Relaxed structures: KGeP

In KGeP, every P atom was replaced by As or Sb. Each began in the structure of KGeP, and the atoms and the lattice relaxed within its symmetry.

KGeP (P63mc), relaxed in PBEsol (Quantum ESPRESSO):
{"group": "P6_3mc", "cell": {"a": 3.72, "c": 12.257}, "sites": [["Ge", "2a", 0, 0, 0.2154], ["K", "2b", "1/3", "2/3", 0.0001], ["P", "2b", "1/3", "2/3", 0.3086]]}

KGeP (P63mc), relaxed in PBEsol+D3 (GPAW):
{"group": "P6_3mc", "cell": {"a": 3.703, "c": 12.202}, "sites": [["Ge", "2a", 0, 0, 0.2145], ["K", "2b", "1/3", "2/3", 0.0009], ["P", "2b", "1/3", "2/3", 0.3087]]}

KGeP (P63mc), relaxed in MS2 (GPAW):
{"group": "P6_3mc", "cell": {"a": 3.731, "c": 12.472}, "sites": [["Ge", "2a", 0, 0, 0.2161], ["K", "2b", "1/3", "2/3", 0.0007], ["P", "2b", "1/3", "2/3", 0.3073]]}

KGeAs (P63mc), relaxed in PBEsol (Quantum ESPRESSO):
{"group": "P6_3mc", "cell": {"a": 3.868, "c": 12.338}, "sites": [["As", "2b", "1/3", "2/3", 0.3091], ["Ge", "2a", 0, 0, 0.2113], ["K", "2b", "1/3", "2/3", 0.0037]]}

KGeSb (P63mc), relaxed in PBEsol (Quantum ESPRESSO):
{"group": "P6_3mc", "cell": {"a": 4.107, "c": 12.78}, "sites": [["Ge", "2a", 0, 0, 0.2038], ["K", "2b", "1/3", "2/3", 0.0128], ["Sb", "2b", "1/3", "2/3", 0.3074]]}

KGeSb (P63mc), relaxed in PBEsol+D3 (GPAW):
{"group": "P6_3mc", "cell": {"a": 4.086, "c": 12.644}, "sites": [["Ge", "2a", 0, 0, 0.2033], ["K", "2b", "1/3", "2/3", 0.0128], ["Sb", "2b", "1/3", "2/3", 0.308]]}

KGeSb (P63mc), relaxed in MS2 (GPAW):
{"group": "P6_3mc", "cell": {"a": 4.105, "c": 13.038}, "sites": [["Ge", "2a", 0, 0, 0.2051], ["K", "2b", "1/3", "2/3", 0.0134], ["Sb", "2b", "1/3", "2/3", 0.3057]]}

KGeAs (P63mc), held on the lattice of KGeP, relaxed in r2SCAN (VASP):
{"group": "P6_3mc", "cell": {"a": 3.749, "c": 12.381}, "sites": [["As", "2b", "1/3", "2/3", 0.3089], ["Ge", "2a", 0, 0, 0.2106], ["K", "2b", "1/3", "2/3", 0.0046]]}

KGeAs (P63mc), held on the lattice of KGeP, relaxed in PBEsol (Quantum ESPRESSO):
{"group": "P6_3mc", "cell": {"a": 3.72, "c": 12.257}, "sites": [["As", "2b", "1/3", "2/3", 0.3102], ["Ge", "2a", 0, 0, 0.2095], ["K", "2b", "1/3", "2/3", 0.0044]]}
